Relaxed structures from a DFT study of an adlayer of atomic Al on Mo(111)

They can include metastable forms and reference structures, such as a clean host or a free molecule. Learned potentials proposed many of the starting structures, and made any amorphous part.

A slab (Al21Mo84), relaxed in rev-vdW-DF2 with the first 42 atoms held:
105
Lattice="11.7814 0 0 -5.8907 10.203 0 0 0 25" pbc="T T F"
Mo 9.257 0.486 6
Mo 1.683 1.943 6
Mo 5.891 3.401 6
Mo -1.683 4.859 6
Mo 2.525 6.316 6
Mo 6.732 7.774 6
Mo -0.841 9.231 6
Mo 6.732 0.972 6.909
Mo -0.841 2.429 6.909
Mo 3.366 3.887 6.909
Mo 7.574 5.344 6.909
Mo 0 6.802 6.909
Mo 4.208 8.26 6.909
Mo -3.366 9.717 6.909
Mo 0 0 7.818
Mo 4.208 1.458 7.818
Mo 8.415 2.915 7.818
Mo 0.842 4.373 7.818
Mo 5.049 5.83 7.818
Mo -2.525 7.288 7.818
Mo 1.683 8.745 7.818
Mo 9.257 0.486 8.727
Mo 1.683 1.943 8.727
Mo 5.891 3.401 8.727
Mo -1.683 4.859 8.727
Mo 2.525 6.316 8.727
Mo 6.732 7.774 8.727
Mo -0.841 9.231 8.727
Mo 6.732 0.972 9.636
Mo -0.841 2.429 9.636
Mo 3.366 3.887 9.636
Mo 7.574 5.344 9.636
Mo 0 6.802 9.636
Mo 4.208 8.26 9.636
Mo -3.366 9.717 9.636
Mo 0 0 10.545
Mo 4.208 1.458 10.545
Mo 8.415 2.915 10.545
Mo 0.842 4.373 10.545
Mo 5.049 5.83 10.545
Mo -2.525 7.288 10.545
Mo 1.683 8.745 10.545
Mo 9.256 0.487 11.463
Mo 1.681 1.945 11.458
Mo 5.892 3.402 11.461
Mo -1.683 4.858 11.462
Mo 2.522 6.315 11.455
Mo 6.732 7.772 11.459
Mo -0.842 9.234 11.455
Mo 6.734 0.974 12.365
Mo -0.844 2.427 12.37
Mo 3.364 3.883 12.363
Mo 7.576 5.342 12.369
Mo -0.001 6.799 12.364
Mo 4.21 8.257 12.366
Mo -3.367 9.715 12.363
Mo 4.203 1.459 13.307
Mo 8.418 2.914 13.315
Mo 0.837 4.37 13.314
Mo 5.048 5.828 13.308
Mo -2.527 7.286 13.31
Mo 1.684 8.746 13.303
Mo 5.888 10.194 13.314
Mo 9.258 0.492 14.127
Mo 1.668 1.94 14.12
Mo 5.903 3.405 14.122
Mo -1.692 4.853 14.126
Mo 2.526 6.315 14.111
Mo 6.737 7.765 14.136
Mo -0.846 9.236 14.108
Mo 6.734 0.982 15.1
Mo -0.84 2.414 15.116
Mo 3.363 3.892 15.105
Mo 7.576 5.341 15.1
Mo 0.004 6.809 15.106
Mo 4.208 8.251 15.109
Mo -3.369 9.715 15.108
Mo 4.169 1.469 15.944
Mo 1.671 8.751 15.938
Mo 0.85 4.384 15.973
Mo 5.025 5.821 15.994
Mo -2.496 7.309 16.003
Mo 5.894 10.17 16.006
Mo 8.414 2.905 16.091
Al 9.261 0.472 16.77
Al 1.622 1.951 16.767
Al 5.878 3.377 16.754
Al -1.679 4.866 16.751
Al 2.512 6.35 16.754
Al 6.768 7.683 16.804
Al -0.827 9.295 16.752
Al 6.813 1.05 17.848
Al 7.626 5.151 17.79
Al 4.262 8.267 17.805
Al -3.403 9.716 17.802
Al -1.003 2.481 17.86
Al 3.363 3.907 17.857
Al -0.034 6.842 17.862
Al 4.228 1.408 18.686
Al 0.788 4.349 18.724
Al 1.733 8.783 18.686
Al -0.048 0.154 18.816
Al 5.193 5.85 18.791
Al -2.694 7.225 18.777
Al 6.642 7.973 19.674

A slab (Al21Mo84), relaxed in rev-vdW-DF2 with the first 42 atoms held:
105
Lattice="11.7814 0 0 -5.8907 10.203 0 0 0 25" pbc="T T F"
Mo 9.257 0.486 6
Mo 1.683 1.943 6
Mo 5.891 3.401 6
Mo -1.683 4.859 6
Mo 2.525 6.316 6
Mo 6.732 7.774 6
Mo -0.841 9.231 6
Mo 6.732 0.972 6.909
Mo -0.841 2.429 6.909
Mo 3.366 3.887 6.909
Mo 7.574 5.344 6.909
Mo 0 6.802 6.909
Mo 4.208 8.26 6.909
Mo -3.366 9.717 6.909
Mo 0 0 7.818
Mo 4.208 1.458 7.818
Mo 8.415 2.915 7.818
Mo 0.842 4.373 7.818
Mo 5.049 5.83 7.818
Mo -2.525 7.288 7.818
Mo 1.683 8.745 7.818
Mo 9.257 0.486 8.727
Mo 1.683 1.943 8.727
Mo 5.891 3.401 8.727
Mo -1.683 4.859 8.727
Mo 2.525 6.316 8.727
Mo 6.732 7.774 8.727
Mo -0.841 9.231 8.727
Mo 6.732 0.972 9.636
Mo -0.841 2.429 9.636
Mo 3.366 3.887 9.636
Mo 7.574 5.344 9.636
Mo 0 6.802 9.636
Mo 4.208 8.26 9.636
Mo -3.366 9.717 9.636
Mo 0 0 10.545
Mo 4.208 1.458 10.545
Mo 8.415 2.915 10.545
Mo 0.842 4.373 10.545
Mo 5.049 5.83 10.545
Mo -2.525 7.288 10.545
Mo 1.683 8.745 10.545
Mo 9.258 0.487 11.458
Mo 1.682 1.945 11.462
Mo 5.888 3.401 11.459
Mo -1.683 4.859 11.463
Mo 2.524 6.314 11.461
Mo 6.732 7.776 11.455
Mo -0.841 9.23 11.456
Mo 6.732 0.971 12.364
Mo -0.84 2.43 12.37
Mo 3.365 3.883 12.37
Mo 7.572 5.342 12.366
Mo 0.001 6.796 12.366
Mo 4.206 8.261 12.363
Mo -3.367 9.718 12.364
Mo 0.002 0.002 13.313
Mo 4.208 1.455 13.311
Mo 8.409 2.915 13.313
Mo 0.84 4.367 13.314
Mo 5.048 5.826 13.308
Mo -2.527 7.283 13.305
Mo 1.686 8.744 13.306
Mo 9.261 0.498 14.12
Mo 1.681 1.952 14.127
Mo 5.883 3.402 14.136
Mo -1.68 4.853 14.126
Mo 2.519 6.303 14.12
Mo 6.728 7.774 14.112
Mo -0.836 9.229 14.11
Mo 6.734 0.971 15.104
Mo -0.851 2.436 15.114
Mo 3.365 3.882 15.103
Mo 7.569 5.343 15.11
Mo 0.008 6.796 15.101
Mo 4.218 8.261 15.102
Mo -3.356 9.711 15.108
Mo -2.526 7.292 15.943
Mo 1.703 8.767 15.948
Mo 4.204 1.421 15.999
Mo 8.376 2.922 16.006
Mo 5.042 5.854 15.998
Mo 5.888 10.192 15.976
Mo 0.825 4.375 16.091
Al 9.285 0.527 16.767
Al 1.682 1.936 16.754
Al 5.786 3.413 16.802
Al -1.705 4.858 16.768
Al 2.504 6.336 16.751
Al 6.753 7.768 16.752
Al -0.802 9.183 16.755
Al 6.743 0.997 17.794
Al 3.156 3.935 17.798
Al 7.548 5.288 17.808
Al 0.028 6.68 17.846
Al -0.724 2.532 17.854
Al 4.222 8.24 17.852
Al -3.316 9.719 17.866
Al -0.008 0.042 18.727
Al -2.51 7.21 18.691
Al 1.622 8.74 18.687
Al 4.225 1.623 18.778
Al 8.565 2.865 18.813
Al 4.991 5.674 18.783
Al 6.104 3.36 19.684

A slab (Mo84), relaxed in rev-vdW-DF2 with the first 42 atoms held:
84
Lattice="11.7814 0 0 -5.8907 10.203 0 0 0 25" pbc="T T F"
Mo 9.257 0.486 6
Mo 1.683 1.943 6
Mo 5.891 3.401 6
Mo -1.683 4.859 6
Mo 2.525 6.316 6
Mo 6.732 7.774 6
Mo -0.841 9.231 6
Mo 6.732 0.972 6.909
Mo -0.841 2.429 6.909
Mo 3.366 3.887 6.909
Mo 7.574 5.344 6.909
Mo 0 6.802 6.909
Mo 4.208 8.26 6.909
Mo -3.366 9.717 6.909
Mo 0 0 7.818
Mo 4.208 1.458 7.818
Mo 8.415 2.915 7.818
Mo 0.842 4.373 7.818
Mo 5.049 5.83 7.818
Mo -2.525 7.288 7.818
Mo 1.683 8.745 7.818
Mo 9.257 0.486 8.727
Mo 1.683 1.943 8.727
Mo 5.891 3.401 8.727
Mo -1.683 4.859 8.727
Mo 2.525 6.316 8.727
Mo 6.732 7.774 8.727
Mo -0.841 9.231 8.727
Mo 6.732 0.972 9.636
Mo -0.841 2.429 9.636
Mo 3.366 3.887 9.636
Mo 7.574 5.344 9.636
Mo 0 6.802 9.636
Mo 4.208 8.26 9.636
Mo -3.366 9.717 9.636
Mo 0 0 10.545
Mo 4.208 1.458 10.545
Mo 8.415 2.915 10.545
Mo 0.842 4.373 10.545
Mo 5.049 5.83 10.545
Mo -2.525 7.288 10.545
Mo 1.683 8.745 10.545
Mo 9.257 0.487 11.465
Mo 1.684 1.944 11.465
Mo 5.891 3.402 11.465
Mo -1.682 4.859 11.465
Mo 2.525 6.317 11.465
Mo 6.733 7.774 11.465
Mo -0.841 9.232 11.465
Mo 6.731 0.967 12.403
Mo -0.843 2.425 12.403
Mo 3.364 3.882 12.403
Mo 7.572 5.34 12.403
Mo -0.002 6.797 12.403
Mo 4.206 8.255 12.403
Mo -3.368 9.713 12.403
Mo 11.776 -0.001 13.287
Mo 4.203 1.456 13.288
Mo 8.41 2.915 13.287
Mo 0.837 4.372 13.287
Mo 5.044 5.83 13.287
Mo -2.529 7.287 13.287
Mo 1.678 8.745 13.288
Mo 9.249 0.484 14.301
Mo 1.676 1.942 14.302
Mo 5.883 3.4 14.302
Mo -1.69 4.857 14.302
Mo 2.518 6.315 14.302
Mo 6.725 7.772 14.302
Mo -0.849 9.229 14.3
Mo 6.727 0.97 15.022
Mo -0.848 2.427 15.022
Mo 3.359 3.884 15.022
Mo 7.568 5.342 15.022
Mo -0.006 6.799 15.022
Mo 4.201 8.258 15.022
Mo -3.373 9.715 15.022
Mo 4.199 1.454 15.741
Mo 8.406 2.912 15.741
Mo 0.832 4.369 15.74
Mo 5.04 5.827 15.74
Mo -2.533 7.284 15.741
Mo 1.674 8.742 15.741
Mo 5.881 10.199 15.741
